Relaxed structures: P63/mmc NbSe2(0001) on I4/mmm MoSi2(110)

7 cells of NbSe2(0001) on 4 of MoSi2(110), with [1-540] along [1-11]; the film is strained by −1.4% and −1.6% in the plane and +0.8% along its normal. The learned potential PET-MAD placed the film on the substrate, for up to three pairs of terminations. DFT then relaxed up to 6 Å on each side of the interface, with the rest of the substrate held and the rest of the film rigid, and the same atoms of each slab alone.

The interface (24 Mo, 14 Nb, 28 Se and 48 Si atoms), relaxed in r2SCAN+rVV10:
114
Lattice="9.0313 0 0 -4.5019 7.8293 0 0 0 38.4" pbc="T T F"
Si 3.409 0.65 7.477
Si 7.925 0.65 7.477
Si -1.139 3.279 7.48
Si 3.377 3.279 7.48
Si 1.158 4.564 7.477
Si 5.674 4.564 7.477
Si -3.39 7.193 7.48
Si 1.126 7.193 7.48
Mo 1.136 1.962 7.561
Mo 5.652 1.962 7.561
Mo -1.115 5.877 7.561
Mo 3.401 5.877 7.561
Mo 0.001 0.001 9.747
Mo 4.517 0.001 9.747
Si 2.251 1.311 9.705
Si 6.767 1.311 9.705
Si 0.016 2.605 9.706
Si 4.531 2.605 9.706
Mo -2.25 3.915 9.747
Mo 2.266 3.915 9.747
Si 0 5.226 9.705
Si 4.516 5.226 9.705
Si -2.235 6.52 9.706
Si 2.28 6.52 9.706
Si 3.398 0.646 11.972
Si 7.914 0.646 11.972
Mo 1.132 1.957 11.972
Mo 5.648 1.957 11.972
Si -1.134 3.268 11.972
Si 3.382 3.268 11.972
Si 1.147 4.561 11.972
Si 5.663 4.561 11.972
Mo -1.119 5.872 11.972
Mo 3.397 5.872 11.972
Si -3.385 7.183 11.972
Si 1.131 7.183 11.972
Si 2.252 1.307 14.214
Si 6.767 1.308 14.227
Si 0.01 2.604 14.22
Si 4.537 2.604 14.232
Mo -2.251 3.916 14.226
Mo 2.266 3.913 14.218
Si 0.004 5.227 14.224
Si 4.513 5.225 14.25
Si -2.234 6.515 14.225
Si 2.284 6.515 14.245
Mo 0.02 7.827 14.225
Mo 4.529 7.826 14.22
Mo 1.126 1.95 16.43
Si 3.411 0.643 16.474
Si 7.918 0.63 16.503
Mo 5.658 1.959 16.472
Si -1.142 3.279 16.497
Si 3.368 3.276 16.479
Si 1.158 4.56 16.497
Si 5.673 4.558 16.544
Mo -1.109 5.873 16.459
Mo 3.404 5.866 16.491
Si -3.395 7.175 16.484
Si 1.147 7.182 16.536
Si 2.242 1.315 18.631
Si -0.004 2.555 18.637
Si 4.534 2.65 18.644
Mo 4.483 0.076 18.691
Mo -2.201 3.906 18.733
Mo 2.204 3.86 18.679
Si 0.048 5.306 18.706
Si -2.219 6.534 18.651
Mo -4.438 7.81 18.698
Si 6.797 1.261 18.772
Si 4.449 5.182 18.872
Si 2.305 6.498 19.026
Se 4.082 0.845 21.267
Se 7.223 2.112 21.342
Se 1.573 3.284 21.259
Se -1.168 5.379 21.333
Se -3.81 7.729 21.285
Se 4.696 4.416 21.407
Se 2.117 6.568 21.494
Nb 0.188 1.814 22.954
Nb 3.452 2.783 22.971
Nb 0.764 5.028 23.038
Nb -1.823 7.289 22.956
Nb 5.962 0.664 23.063
Nb 6.621 3.947 23.084
Nb 4.098 6.224 23.11
Se 4.005 0.942 24.669
Se 7.309 2.098 24.714
Se 1.515 3.208 24.664
Se 4.664 4.307 24.722
Se -1.134 5.482 24.703
Se 2.089 6.565 24.7
Se -3.677 7.771 24.674
Se 7.945 0.264 27.697
Se 2.141 1.382 27.697
Se 5.369 2.5 27.697
Se -0.435 3.619 27.697
Se 2.792 4.737 27.697
Se -3.012 5.856 27.697
Se 0.215 6.974 27.697
Nb 6.011 0.635 29.364
Nb 0.207 1.754 29.364
Nb 3.435 2.872 29.364
Nb 6.662 3.991 29.364
Nb 0.858 5.109 29.364
Nb 4.086 6.228 29.364
Nb -1.718 7.346 29.364
Se 7.945 0.262 31.051
Se 2.141 1.381 31.051
Se 5.368 2.499 31.051
Se -0.435 3.618 31.051
Se 2.792 4.736 31.051
Se -3.012 5.854 31.051
Se 0.215 6.973 31.051

The strained slab of P63/mmc NbSe2(0001) alone (14 Nb and 28 Se atoms), relaxed in r2SCAN+rVV10:
42
Lattice="9.0313 0 0 -4.5019 7.8293 0 0 0 23.04" pbc="T T F"
Se 4.059 0.967 6.658
Se 7.287 2.085 6.659
Se 1.484 3.204 6.659
Se 4.71 4.322 6.658
Se -1.093 5.441 6.66
Se 2.134 6.56 6.661
Se -3.671 7.678 6.659
Nb 0.188 1.706 8.35
Nb 3.416 2.822 8.35
Nb -1.741 7.297 8.35
Nb 5.988 0.588 8.35
Nb 6.641 3.94 8.35
Nb 0.837 5.058 8.35
Nb 4.066 6.176 8.35
Se 4.062 0.957 10.024
Se 7.291 2.076 10.023
Se 1.487 3.195 10.023
Se 4.713 4.313 10.023
Se -1.09 5.432 10.022
Se 2.137 6.551 10.021
Se -3.668 7.669 10.023
Se 7.911 0.222 12.993
Se 2.107 1.341 12.993
Se 5.335 2.459 12.993
Se -0.469 3.578 12.993
Se 2.758 4.696 12.993
Se -3.046 5.814 12.993
Se 0.181 6.933 12.993
Nb 5.977 0.594 14.66
Nb 0.173 1.712 14.66
Nb 3.401 2.831 14.66
Nb 6.628 3.949 14.66
Nb 0.824 5.068 14.66
Nb 4.052 6.186 14.66
Nb -1.752 7.305 14.66
Se 7.911 0.221 16.347
Se 2.107 1.339 16.347
Se 5.334 2.458 16.347
Se -0.469 3.576 16.347
Se 2.758 4.695 16.347
Se -3.046 5.813 16.347
Se 0.181 6.931 16.347
